Relaxed structures from a DFT study of interstitial B inside the layer in free-standing monolayer 2H-WSe2

They can include metastable forms and reference structures, such as a clean host or a free molecule. Learned potentials proposed many of the starting structures, and made any amorphous part.

A slab (BSe72W36, charge +1), relaxed in HSE06:
109
Lattice="19.7233 0 0 -9.8616 17.0809 0 0 0 19" pbc="T T F"
Se 0 2.14 7.72
Se 3.261 1.924 7.845
Se 6.557 1.887 7.842
Se 9.862 1.882 7.835
Se 13.167 1.887 7.842
Se 16.463 1.923 7.845
Se 4.927 4.747 7.833
Se 8.215 4.716 7.836
Se 11.509 4.716 7.836
Se 14.797 4.746 7.833
Se -1.658 4.834 7.835
Se 1.658 4.835 7.835
Se 9.862 7.541 7.832
Se -3.29 7.621 7.832
Se 0 7.643 7.831
Se 3.29 7.621 7.832
Se 6.567 7.559 7.834
Se 13.157 7.559 7.834
Se -4.927 10.424 7.831
Se 4.927 10.423 7.83
Se 8.201 10.36 7.835
Se 11.523 10.36 7.835
Se -1.646 10.463 7.835
Se 1.646 10.463 7.835
Se 9.862 13.109 7.788
Se -6.574 13.234 7.815
Se 6.573 13.234 7.815
Se -3.303 13.292 7.844
Se 0 13.3 7.836
Se 3.304 13.292 7.844
Se -4.97 16.128 7.837
Se -1.655 16.133 7.838
Se 1.656 16.133 7.838
Se 4.971 16.128 7.837
Se -8.284 16.136 7.901
Se 8.285 16.134 7.9
W 3.267 0.018 9.5
W 16.459 0.017 9.5
W 0.001 0.45 9.499
W 8.214 2.825 9.499
W 11.51 2.825 9.499
W -1.624 2.947 9.5
W 1.625 2.947 9.5
W 4.913 2.855 9.5
W 14.811 2.855 9.5
W -3.304 5.736 9.5
W 3.304 5.737 9.5
W 6.572 5.67 9.5
W 9.862 5.657 9.5
W 13.153 5.67 9.5
W 0 5.762 9.5
W 4.935 8.537 9.5
W 8.216 8.481 9.5
W 11.508 8.481 9.5
W 14.789 8.538 9.5
W -1.647 8.572 9.5
W 1.647 8.572 9.5
W 6.569 11.344 9.499
W 9.862 11.277 9.499
W 13.154 11.345 9.499
W -3.298 11.389 9.5
W 0 11.408 9.5
W 3.299 11.389 9.499
W 8.249 14.047 9.499
W 11.473 14.049 9.499
W -4.97 14.226 9.5
W -1.65 14.24 9.499
W 1.65 14.24 9.499
W 4.971 14.225 9.499
B 9.859 15.544 9.499
W -3.313 17.066 9.499
W 0 17.073 9.499
W 3.314 17.066 9.499
Se -8.284 16.136 11.099
Se 8.286 16.134 11.099
Se 3.262 1.924 11.155
Se 6.558 1.887 11.157
Se 9.862 1.882 11.163
Se 13.167 1.887 11.157
Se 16.463 1.923 11.155
Se 4.927 4.746 11.167
Se 8.215 4.716 11.163
Se 11.509 4.716 11.163
Se 14.797 4.746 11.167
Se -1.658 4.834 11.166
Se 1.658 4.835 11.166
Se 9.862 7.541 11.167
Se -3.29 7.622 11.168
Se 0 7.643 11.169
Se 3.29 7.622 11.168
Se 6.567 7.559 11.165
Se 13.157 7.56 11.165
Se -4.927 10.424 11.169
Se 4.928 10.424 11.169
Se 8.201 10.36 11.164
Se 11.523 10.36 11.164
Se -1.646 10.464 11.164
Se 1.646 10.464 11.164
Se 9.861 13.11 11.211
Se -6.574 13.235 11.184
Se 6.573 13.234 11.184
Se -3.303 13.292 11.155
Se 0 13.3 11.163
Se 3.304 13.292 11.155
Se -4.969 16.128 11.163
Se -1.655 16.133 11.161
Se 1.656 16.133 11.161
Se 4.971 16.128 11.162
Se 0 2.138 11.28

A slab (BSe72W36, net moment 1 μB), relaxed in HSE06:
109
Lattice="19.7233 0 0 -9.8616 17.0809 0 0 0 19" pbc="T T F"
Se 0 2.087 7.733
Se 3.269 1.915 7.845
Se 6.563 1.891 7.843
Se 9.861 1.89 7.838
Se 13.16 1.891 7.843
Se 16.454 1.916 7.845
Se 4.929 4.747 7.836
Se 8.216 4.729 7.838
Se 11.507 4.729 7.838
Se 14.794 4.747 7.836
Se -1.655 4.808 7.837
Se 1.655 4.808 7.837
Se -3.286 7.609 7.833
Se 0 7.624 7.833
Se 3.286 7.609 7.833
Se 6.569 7.572 7.836
Se 9.862 7.566 7.838
Se 13.155 7.572 7.836
Se -4.919 10.421 7.836
Se 4.919 10.421 7.836
Se 8.203 10.395 7.839
Se 11.521 10.395 7.839
Se -1.641 10.45 7.835
Se 1.641 10.45 7.835
Se -6.525 13.229 7.782
Se 6.526 13.229 7.782
Se 9.862 13.18 7.838
Se -3.284 13.286 7.843
Se 0 13.29 7.835
Se 3.284 13.286 7.843
Se -4.949 16.125 7.841
Se -1.648 16.132 7.838
Se 1.648 16.132 7.838
Se 4.949 16.125 7.841
Se -8.255 16.134 7.893
Se 8.254 16.134 7.892
W 3.281 0.011 9.5
W 16.442 0.011 9.5
W 0 0.369 9.5
W 8.215 2.835 9.5
W 11.508 2.835 9.5
W -1.623 2.918 9.5
W 1.622 2.918 9.5
W 4.919 2.855 9.5
W 14.804 2.855 9.5
W -3.3 5.724 9.5
W 0 5.741 9.5
W 3.3 5.724 9.5
W 6.573 5.68 9.5
W 9.862 5.673 9.5
W 13.15 5.68 9.5
W 4.928 8.532 9.5
W 8.211 8.507 9.5
W 11.512 8.507 9.5
W 14.795 8.532 9.5
W -1.644 8.559 9.5
W 1.644 8.559 9.5
W 9.862 11.307 9.5
W -6.554 11.365 9.5
W -3.285 11.384 9.5
W 0 11.397 9.5
W 3.285 11.384 9.5
W 6.554 11.366 9.5
W -8.11 14.089 9.5
W 8.11 14.09 9.5
W -4.947 14.213 9.5
W -1.639 14.237 9.5
W 1.639 14.237 9.5
W 4.947 14.213 9.5
B 9.863 15.406 9.5
W -3.298 17.07 9.5
W 0 17.077 9.5
W 3.298 17.07 9.5
Se -8.255 16.134 11.107
Se 8.254 16.134 11.108
Se 3.269 1.915 11.155
Se 6.563 1.891 11.157
Se 9.861 1.89 11.162
Se 13.16 1.891 11.157
Se 16.454 1.916 11.155
Se 4.929 4.747 11.164
Se 8.216 4.729 11.162
Se 11.507 4.729 11.162
Se 14.794 4.747 11.164
Se -1.655 4.808 11.163
Se 1.655 4.808 11.163
Se -3.286 7.609 11.167
Se 0 7.624 11.167
Se 3.286 7.609 11.167
Se 6.569 7.572 11.164
Se 9.862 7.566 11.162
Se 13.155 7.572 11.164
Se -4.919 10.421 11.164
Se 4.919 10.421 11.164
Se 8.203 10.395 11.161
Se 11.521 10.395 11.161
Se -1.641 10.45 11.165
Se 1.642 10.45 11.165
Se -6.525 13.229 11.218
Se 6.526 13.229 11.218
Se 9.862 13.18 11.162
Se -3.284 13.286 11.157
Se 0 13.29 11.165
Se 3.284 13.286 11.157
Se -4.949 16.125 11.159
Se -1.648 16.132 11.162
Se 1.648 16.132 11.162
Se 4.949 16.125 11.159
Se 0 2.087 11.267

A slab (BSe72W36, net moment 1 μB), relaxed in HSE06:
109
Lattice="19.7233 0 0 -9.8616 17.0809 0 0 0 19" pbc="T T F"
Se 3.3 1.932 7.841
Se 6.585 1.902 7.84
Se 9.874 1.895 7.838
Se 13.167 1.888 7.844
Se 16.462 1.897 7.844
Se 0.026 2.041 7.753
Se 8.227 4.74 7.838
Se 11.514 4.736 7.838
Se 14.798 4.742 7.838
Se -1.648 4.779 7.842
Se 1.658 4.795 7.835
Se 4.94 4.755 7.836
Se -3.292 7.602 7.835
Se -0.008 7.609 7.835
Se 3.277 7.597 7.833
Se 6.57 7.578 7.835
Se 9.863 7.581 7.84
Se 13.151 7.583 7.838
Se -4.934 10.434 7.842
Se -1.653 10.444 7.836
Se 1.624 10.437 7.835
Se 4.894 10.401 7.835
Se 8.194 10.41 7.841
Se 11.507 10.424 7.841
Se 6.462 13.191 7.752
Se -6.535 13.262 7.79
Se -3.285 13.289 7.842
Se -0.011 13.284 7.835
Se 3.255 13.272 7.842
Se -4.918 16.138 7.841
Se -1.635 16.135 7.837
Se 1.649 16.129 7.838
Se 4.944 16.11 7.844
Se 9.85 13.234 7.859
Se 8.266 16.105 7.902
Se -8.179 16.168 7.859
W 3.321 0.036 9.5
W 6.588 0.002 9.5
W 9.871 -0.001 9.501
W 0.05 0.29 9.5
W 8.231 2.845 9.5
W 11.518 2.84 9.5
W 14.814 2.846 9.5
W -1.609 2.879 9.5
W 1.648 2.909 9.5
W 4.944 2.865 9.5
W -3.295 5.712 9.5
W 0.003 5.723 9.5
W 3.299 5.715 9.5
W 6.582 5.689 9.5
W 9.869 5.684 9.5
W 13.154 5.686 9.501
W 1.634 8.546 9.501
W 4.918 8.519 9.5
W 8.208 8.52 9.5
W 11.51 8.528 9.5
W 14.79 8.537 9.501
W -1.651 8.55 9.501
W 9.847 11.34 9.5
W -6.57 11.396 9.501
W -3.291 11.389 9.501
W -0.012 11.389 9.501
W 3.263 11.37 9.501
W 6.522 11.353 9.5
W 7.991 14.046 9.5
W -8.107 14.17 9.501
W -4.936 14.226 9.501
W -1.642 14.238 9.501
W 1.624 14.232 9.501
W 4.92 14.188 9.5
B 9.645 15.308 9.499
W 3.299 17.063 9.5
W 6.58 17.078 9.5
Se 9.849 13.233 11.141
Se 8.266 16.104 11.096
Se -8.179 16.169 11.142
Se 3.3 1.932 11.159
Se 6.585 1.902 11.16
Se 9.874 1.895 11.163
Se 13.167 1.888 11.156
Se 16.462 1.897 11.156
Se 0.026 2.041 11.248
Se 8.227 4.74 11.163
Se 11.514 4.736 11.163
Se 14.798 4.742 11.163
Se -1.648 4.778 11.158
Se 1.658 4.794 11.166
Se 4.94 4.755 11.165
Se -3.292 7.602 11.166
Se -0.008 7.609 11.166
Se 3.277 7.597 11.168
Se 6.57 7.579 11.165
Se 9.863 7.581 11.16
Se 13.151 7.583 11.164
Se -4.934 10.434 11.16
Se -1.653 10.444 11.165
Se 1.624 10.437 11.167
Se 4.895 10.401 11.166
Se 8.195 10.41 11.159
Se 11.506 10.424 11.16
Se 6.463 13.192 11.248
Se -6.535 13.263 11.211
Se -3.285 13.29 11.16
Se -0.011 13.284 11.166
Se 3.256 13.272 11.159
Se -4.918 16.139 11.16
Se -1.635 16.135 11.164
Se 1.649 16.129 11.163
Se 4.945 16.11 11.156

A slab (BSe72W36, charge -1), relaxed in r2SCAN+rVV10:
109
Lattice="19.7951 0 0 -9.8975 17.143 0 0 0 19" pbc="T T F"
Se 0.001 2.013 7.746
Se -6.504 13.279 7.746
Se 6.505 13.279 7.746
Se 3.295 1.916 7.841
Se 6.596 1.903 7.839
Se 9.898 1.905 7.836
Se 13.2 1.903 7.839
Se 16.501 1.917 7.841
Se -1.655 4.787 7.838
Se 1.656 4.787 7.838
Se 4.95 4.766 7.834
Se 8.249 4.761 7.836
Se 11.547 4.761 7.836
Se 14.846 4.766 7.834
Se -3.293 7.622 7.831
Se 0 7.627 7.832
Se 3.294 7.622 7.831
Se 6.596 7.616 7.834
Se 9.898 7.622 7.839
Se 13.201 7.616 7.834
Se -4.93 10.458 7.838
Se -1.642 10.472 7.832
Se 1.643 10.472 7.832
Se 4.931 10.458 7.838
Se 8.236 10.474 7.841
Se 11.561 10.474 7.841
Se -3.274 13.326 7.838
Se 0 13.327 7.831
Se 3.275 13.326 7.838
Se -4.94 16.18 7.841
Se -1.645 16.189 7.834
Se 1.646 16.189 7.834
Se 4.941 16.18 7.841
Se 9.898 13.316 7.875
Se -8.233 16.199 7.875
Se 8.235 16.198 7.874
W 3.319 0.011 9.5
W 9.898 0 9.5
W 16.478 0.01 9.5
W 0 0.251 9.5
W -1.623 2.884 9.5
W 1.624 2.883 9.5
W 4.948 2.867 9.5
W 8.249 2.857 9.5
W 11.548 2.857 9.5
W 14.848 2.866 9.5
W -3.305 5.729 9.5
W 0 5.733 9.5
W 3.306 5.729 9.5
W 6.599 5.714 9.5
W 9.898 5.713 9.5
W 13.197 5.714 9.5
W -4.938 8.558 9.5
W -1.646 8.573 9.5
W 1.647 8.573 9.5
W 4.94 8.558 9.5
W 8.239 8.567 9.5
W 11.557 8.567 9.5
W -6.562 11.438 9.5
W -3.282 11.419 9.5
W 0.001 11.425 9.5
W 3.283 11.419 9.5
W 6.563 11.438 9.5
W 9.898 11.405 9.5
W -8.03 14.16 9.5
W -4.938 14.25 9.5
W 4.939 14.249 9.5
W 8.031 14.16 9.5
W -1.633 14.283 9.5
W 1.634 14.283 9.5
B 9.898 15.238 9.5
W -3.291 17.137 9.5
W 3.292 17.137 9.5
Se 9.898 13.317 11.125
Se -8.233 16.198 11.125
Se 8.235 16.198 11.125
Se 3.295 1.916 11.159
Se 6.596 1.903 11.161
Se 9.898 1.905 11.164
Se 13.2 1.903 11.161
Se 16.501 1.916 11.159
Se -1.655 4.787 11.162
Se 1.657 4.787 11.162
Se 4.95 4.766 11.166
Se 8.249 4.761 11.164
Se 11.547 4.761 11.164
Se 14.846 4.766 11.166
Se -3.293 7.622 11.17
Se 0.001 7.627 11.169
Se 3.294 7.622 11.17
Se 6.596 7.616 11.166
Se 9.898 7.622 11.161
Se 13.201 7.616 11.166
Se -4.93 10.458 11.162
Se -1.642 10.472 11.169
Se 1.643 10.472 11.169
Se 4.931 10.458 11.162
Se 8.236 10.474 11.159
Se 11.561 10.474 11.159
Se -3.274 13.326 11.162
Se 0.001 13.327 11.17
Se 3.275 13.326 11.162
Se -4.94 16.18 11.159
Se -1.645 16.189 11.166
Se 1.646 16.189 11.166
Se 4.941 16.18 11.159
Se 0.001 2.013 11.254
Se -6.505 13.279 11.254
Se 6.505 13.279 11.254

A slab (BSe72W36, charge -1), relaxed in HSE06:
109
Lattice="19.7233 0 0 -9.8616 17.0809 0 0 0 19" pbc="T T F"
Se 3.284 1.91 7.844
Se 6.573 1.895 7.842
Se 9.863 1.897 7.839
Se 13.152 1.895 7.842
Se 16.442 1.909 7.844
Se 0.002 2.011 7.752
Se 4.933 4.748 7.837
Se 8.22 4.743 7.839
Se 11.506 4.743 7.839
Se 14.792 4.748 7.837
Se -1.649 4.771 7.84
Se 1.651 4.771 7.84
Se -3.281 7.593 7.833
Se 0.001 7.599 7.834
Se 3.283 7.593 7.834
Se 6.572 7.586 7.837
Se 9.863 7.593 7.843
Se 13.153 7.587 7.837
Se -4.909 10.417 7.84
Se -1.635 10.432 7.834
Se 1.637 10.432 7.834
Se 4.911 10.417 7.84
Se 8.206 10.434 7.844
Se 11.52 10.434 7.845
Se -6.475 13.227 7.752
Se 6.477 13.226 7.752
Se -3.259 13.275 7.839
Se 0.001 13.277 7.833
Se 3.26 13.275 7.839
Se -4.921 16.121 7.843
Se -1.638 16.129 7.836
Se 1.64 16.129 7.836
Se 4.923 16.12 7.844
Se 9.862 13.269 7.886
Se -8.205 16.137 7.885
Se 8.209 16.136 7.885
W 3.312 0.012 9.5
W 9.863 -0.001 9.499
W 16.415 0.011 9.5
W 0.001 0.251 9.5
W 8.219 2.845 9.5
W 11.506 2.846 9.499
W -1.62 2.878 9.5
W 1.623 2.878 9.5
W 4.93 2.856 9.5
W 14.795 2.856 9.499
W -3.293 5.707 9.5
W 0.001 5.714 9.5
W 3.295 5.707 9.5
W 6.576 5.692 9.5
W 9.863 5.691 9.5
W 13.149 5.692 9.5
W -4.92 8.526 9.5
W -1.639 8.541 9.499
W 1.641 8.541 9.499
W 4.922 8.525 9.5
W 8.209 8.535 9.5
W 11.516 8.535 9.5
W -6.534 11.389 9.5
W -3.268 11.375 9.499
W 0.001 11.382 9.499
W 3.27 11.375 9.499
W 6.536 11.388 9.5
W 9.863 11.359 9.501
W -8 14.107 9.5
W 8 14.107 9.5
W -4.913 14.198 9.5
W -1.626 14.231 9.499
W 1.628 14.231 9.499
W 4.915 14.197 9.499
B 9.861 15.183 9.501
W -3.278 17.073 9.499
W 3.28 17.073 9.499
Se 9.862 13.27 11.116
Se -8.205 16.137 11.115
Se 8.208 16.137 11.116
Se 3.284 1.909 11.156
Se 6.573 1.895 11.157
Se 9.863 1.897 11.16
Se 13.152 1.895 11.157
Se 16.441 1.909 11.155
Se 0.001 2.012 11.248
Se 4.933 4.748 11.163
Se 8.22 4.743 11.16
Se 11.506 4.743 11.16
Se 14.792 4.748 11.162
Se -1.649 4.771 11.159
Se 1.651 4.772 11.16
Se -3.281 7.593 11.166
Se 0.001 7.599 11.165
Se 3.283 7.593 11.166
Se 6.572 7.586 11.163
Se 9.863 7.593 11.157
Se 13.153 7.586 11.162
Se -4.909 10.417 11.159
Se -1.635 10.433 11.165
Se 1.637 10.433 11.165
Se 4.911 10.417 11.159
Se 8.205 10.434 11.156
Se 11.52 10.434 11.156
Se -6.475 13.227 11.247
Se 6.475 13.226 11.247
Se -3.259 13.276 11.159
Se 0.001 13.277 11.165
Se 3.261 13.275 11.159
Se -4.92 16.12 11.155
Se -1.638 16.129 11.162
Se 1.64 16.129 11.162
Se 4.923 16.119 11.155

A slab (BSe72W36, charge -2, net moment 1 μB), relaxed in r2SCAN+rVV10:
109
Lattice="19.7951 0 0 -9.8975 17.143 0 0 0 19" pbc="T T F"
Se 10.188 13.141 7.535
Se -6.369 13.244 7.708
Se 11.649 10.401 7.783
Se 8.217 10.476 7.833
Se -8.319 16.17 7.847
Se -0.048 1.909 7.9
Se 3.271 1.886 7.852
Se 6.591 1.895 7.875
Se 9.893 1.903 7.908
Se 13.179 1.914 7.938
Se 16.437 1.966 7.939
Se -1.657 4.765 7.901
Se 1.639 4.761 7.872
Se 4.94 4.751 7.866
Se 8.244 4.757 7.875
Se 11.547 4.758 7.899
Se 14.839 4.78 7.908
Se -3.266 7.601 7.885
Se 0.015 7.615 7.885
Se 3.301 7.621 7.871
Se 6.592 7.614 7.859
Se 9.91 7.611 7.86
Se 13.227 7.595 7.869
Se -4.864 10.422 7.85
Se -1.602 10.46 7.879
Se 1.669 10.481 7.899
Se 4.941 10.498 7.886
Se -3.213 13.309 7.865
Se 0.031 13.331 7.903
Se 3.296 13.353 7.916
Se -4.945 16.171 7.853
Se -1.638 16.186 7.891
Se 1.649 16.2 7.934
Se 8.082 16.326 7.866
Se 6.616 13.389 7.983
Se 4.915 16.212 7.999
B 9.766 14.524 8.956
W 9.976 11.335 9.403
W -7.991 14.076 9.369
W 4.925 2.838 9.525
W 1.643 2.856 9.531
W 8.228 2.861 9.548
W 3.297 5.71 9.531
W 6.591 5.71 9.529
W 9.889 5.72 9.54
W -4.918 8.546 9.538
W 1.662 8.564 9.549
W 4.95 8.574 9.532
W 8.253 8.574 9.507
W 11.587 8.571 9.514
W -6.518 11.413 9.469
W -3.249 11.406 9.535
W 6.597 11.415 9.549
W -4.891 14.237 9.505
W -6.625 17.111 9.493
W -3.312 17.127 9.533
W 9.879 0.001 9.577
W 13.155 0.029 9.621
W 19.625 0.017 9.572
W 11.526 2.871 9.581
W 14.804 2.918 9.602
W 18.121 2.89 9.585
W -3.294 5.726 9.57
W 0.004 5.716 9.551
W 13.193 5.731 9.563
W -1.627 8.567 9.553
W 0.016 11.42 9.563
W 3.3 11.44 9.573
W -1.624 14.278 9.557
W 1.641 14.286 9.591
W 4.887 14.256 9.634
W 16.469 0.119 9.654
W 7.886 14.687 9.784
Se 9.839 13.375 10.933
Se 8.311 10.497 11.143
Se 11.585 10.499 11.144
Se -8.293 16.055 11.076
Se 0.009 1.926 11.216
Se 3.275 1.851 11.176
Se 6.568 1.892 11.195
Se 9.862 1.917 11.231
Se 4.941 4.746 11.188
Se -1.638 4.79 11.237
Se 1.66 4.754 11.201
Se 8.232 4.772 11.202
Se 11.525 4.791 11.225
Se -3.28 7.629 11.224
Se 0.019 7.615 11.217
Se 3.316 7.608 11.201
Se 6.612 7.625 11.184
Se 9.906 7.643 11.178
Se 13.202 7.642 11.21
Se -4.921 10.461 11.18
Se -1.629 10.464 11.223
Se 1.661 10.459 11.225
Se 4.96 10.458 11.214
Se -6.518 13.268 11.202
Se -3.27 13.312 11.203
Se -0.005 13.319 11.239
Se -4.983 16.159 11.164
Se -1.68 16.187 11.221
Se 13.159 1.944 11.269
Se 16.449 2.027 11.289
Se 14.83 4.821 11.25
Se 3.249 13.315 11.281
Se 6.51 13.272 11.343
Se 1.61 16.195 11.262
Se 4.899 16.213 11.282
Se 8.179 16.451 11.465

A slab (BSe72W36, charge -2, net moment 1 μB), relaxed in r2SCAN+rVV10:
109
Lattice="19.7951 0 0 -9.8975 17.143 0 0 0 19" pbc="T T F"
Se -7.967 16.004 7.537
Se -4.727 16.104 7.705
Se 3.22 1.885 7.844
Se 6.595 1.887 7.849
Se 4.914 4.745 7.847
Se -6.505 13.263 7.781
Se -3.221 13.283 7.846
Se 9.861 13.337 7.828
Se 9.901 1.903 7.886
Se 13.188 1.918 7.928
Se -0.176 2.045 7.859
Se -1.716 4.826 7.933
Se 1.594 4.766 7.897
Se 8.233 4.755 7.87
Se 11.534 4.764 7.901
Se 14.821 4.775 7.932
Se -3.314 7.641 7.902
Se -0.014 7.624 7.895
Se 3.282 7.62 7.866
Se 6.582 7.61 7.861
Se 9.886 7.618 7.869
Se 13.189 7.619 7.893
Se -4.926 10.456 7.864
Se -1.623 10.461 7.879
Se 1.658 10.474 7.879
Se 4.944 10.48 7.865
Se 8.235 10.475 7.854
Se 11.553 10.472 7.855
Se 0.041 13.32 7.874
Se 3.312 13.342 7.893
Se 6.585 13.359 7.88
Se -1.57 16.169 7.861
Se 1.673 16.191 7.897
Se 4.939 16.213 7.909
Se 16.455 1.929 7.993
Se 8.26 16.25 7.98
B 1.516 0.249 8.96
W -8.179 14.196 9.401
W -6.347 16.936 9.369
W 4.914 2.826 9.49
W 8.228 2.844 9.528
W 3.286 5.716 9.526
W 6.567 5.698 9.519
W 9.871 5.721 9.542
W 1.647 8.576 9.545
W 4.939 8.57 9.525
W 8.234 8.57 9.523
W 11.531 8.58 9.534
W -6.565 11.431 9.509
W -3.275 11.406 9.533
W 0.017 11.427 9.547
W 3.305 11.424 9.543
W 6.592 11.435 9.526
W 9.895 11.435 9.502
W -4.875 14.273 9.466
W -1.606 14.266 9.53
W 8.241 14.274 9.544
W -3.247 17.097 9.502
W 13.181 0.003 9.584
W 1.469 2.874 9.569
W 11.521 2.862 9.571
W 14.797 2.889 9.615
W -1.686 2.98 9.649
W -0.033 5.75 9.579
W 13.168 5.732 9.574
W 16.446 5.779 9.595
W -4.959 8.592 9.557
W -1.651 8.586 9.564
W 1.659 14.28 9.557
W 4.942 14.301 9.567
W 0.019 17.138 9.552
W 6.529 17.116 9.628
W 19.426 0.408 9.78
Se -8.315 16.236 10.931
Se 3.246 1.773 11.075
Se -6.567 13.359 11.141
Se 9.954 13.357 11.14
Se 6.558 1.876 11.161
Se 9.861 1.904 11.216
Se 4.917 4.711 11.171
Se 1.651 4.785 11.21
Se 8.21 4.753 11.189
Se 11.504 4.777 11.225
Se 0.005 7.65 11.231
Se 3.303 7.614 11.195
Se 6.583 7.606 11.182
Se 9.874 7.633 11.197
Se -3.322 7.681 11.244
Se 13.168 7.651 11.219
Se -4.95 10.502 11.205
Se -1.636 10.489 11.218
Se 1.663 10.475 11.211
Se 4.958 10.468 11.195
Se 8.254 10.485 11.178
Se 11.548 10.503 11.173
Se -3.277 13.32 11.176
Se 0.014 13.323 11.217
Se 3.304 13.319 11.219
Se 6.603 13.319 11.208
Se -4.873 16.127 11.201
Se -1.626 16.171 11.198
Se 1.638 16.179 11.233
Se 13.149 1.912 11.256
Se 16.439 1.93 11.277
Se 14.801 4.804 11.263
Se -1.705 4.888 11.284
Se 8.153 16.133 11.337
Se 4.891 16.175 11.275
Se -0.079 2.17 11.463

A slab (BSe72W36, charge -2, net moment 3 μB), relaxed in r2SCAN+rVV10:
109
Lattice="19.7951 0 0 -9.8975 17.143 0 0 0 19" pbc="T T F"
Se -6.381 13.257 7.643
Se 10.102 13.263 7.63
Se 8.03 16.287 7.644
Se 11.635 10.444 7.718
Se -4.91 16.162 7.749
Se -0.022 1.884 7.801
Se 3.302 1.892 7.763
Se 6.604 1.9 7.782
Se 9.89 1.912 7.805
Se 13.168 1.921 7.818
Se 16.434 1.951 7.818
Se -1.654 4.746 7.793
Se 1.644 4.756 7.763
Se 4.952 4.759 7.774
Se 8.247 4.77 7.782
Se 11.543 4.774 7.799
Se 14.839 4.779 7.8
Se -3.269 7.597 7.787
Se 0.013 7.602 7.788
Se 3.303 7.612 7.781
Se 6.6 7.629 7.775
Se 9.91 7.634 7.777
Se 13.222 7.61 7.777
Se -4.872 10.43 7.77
Se -1.609 10.452 7.782
Se 1.659 10.469 7.797
Se 4.932 10.488 7.786
Se 8.227 10.503 7.756
Se -3.216 13.308 7.779
Se 0.017 13.323 7.798
Se 3.263 13.339 7.795
Se 6.544 13.356 7.825
Se -8.277 16.211 7.789
Se -1.638 16.188 7.793
Se 1.628 16.197 7.814
Se 4.877 16.215 7.859
B 9.889 14.75 9.091
W -7.94 14.119 9.344
W 4.946 2.85 9.434
W 1.679 2.869 9.431
W 0.006 5.696 9.45
W 3.292 5.699 9.438
W 6.598 5.722 9.44
W 9.89 5.733 9.447
W -4.917 8.545 9.447
W 4.948 8.576 9.442
W 8.254 8.599 9.426
W 11.588 8.588 9.43
W -6.514 11.423 9.405
W -3.245 11.403 9.446
W 9.966 11.366 9.357
W -4.876 14.246 9.429
W -6.536 17.127 9.414
W -3.302 17.125 9.443
W 9.614 17.086 9.433
W 9.881 0.004 9.472
W 13.131 0.03 9.497
W 16.469 0.061 9.509
W 8.237 2.869 9.453
W 11.527 2.878 9.473
W 14.799 2.905 9.483
W 18.122 2.862 9.466
W -3.291 5.713 9.464
W 13.197 5.734 9.461
W -1.628 8.558 9.455
W 1.659 8.557 9.452
W 0.01 11.413 9.462
W 3.289 11.436 9.466
W 6.576 11.422 9.451
W -1.619 14.28 9.46
W 1.629 14.285 9.478
W 4.85 14.266 9.499
W 7.855 14.654 9.586
Se 9.847 13.41 10.856
Se -8.279 16.145 10.986
Se 0.018 1.881 11.087
Se 3.297 1.873 11.086
Se 6.586 1.901 11.105
Se 9.871 1.921 11.128
Se 1.655 4.745 11.114
Se -1.639 4.755 11.128
Se 4.95 4.755 11.1
Se 8.238 4.78 11.111
Se 11.531 4.795 11.123
Se 14.836 4.802 11.14
Se -3.276 7.612 11.125
Se 0.016 7.598 11.116
Se 3.311 7.601 11.105
Se 6.612 7.635 11.096
Se 13.206 7.638 11.116
Se 9.907 7.656 11.091
Se -4.908 10.453 11.097
Se -1.625 10.453 11.128
Se 1.656 10.454 11.124
Se 4.945 10.464 11.118
Se 8.285 10.52 11.071
Se 11.59 10.505 11.077
Se -3.251 13.31 11.115
Se -0.002 13.315 11.137
Se -4.941 16.159 11.107
Se -1.665 16.189 11.125
Se 13.158 1.939 11.154
Se 16.449 1.985 11.155
Se -6.478 13.274 11.151
Se 3.237 13.319 11.165
Se 6.483 13.299 11.203
Se 1.606 16.193 11.153
Se 4.879 16.216 11.15
Se 8.121 16.361 11.37
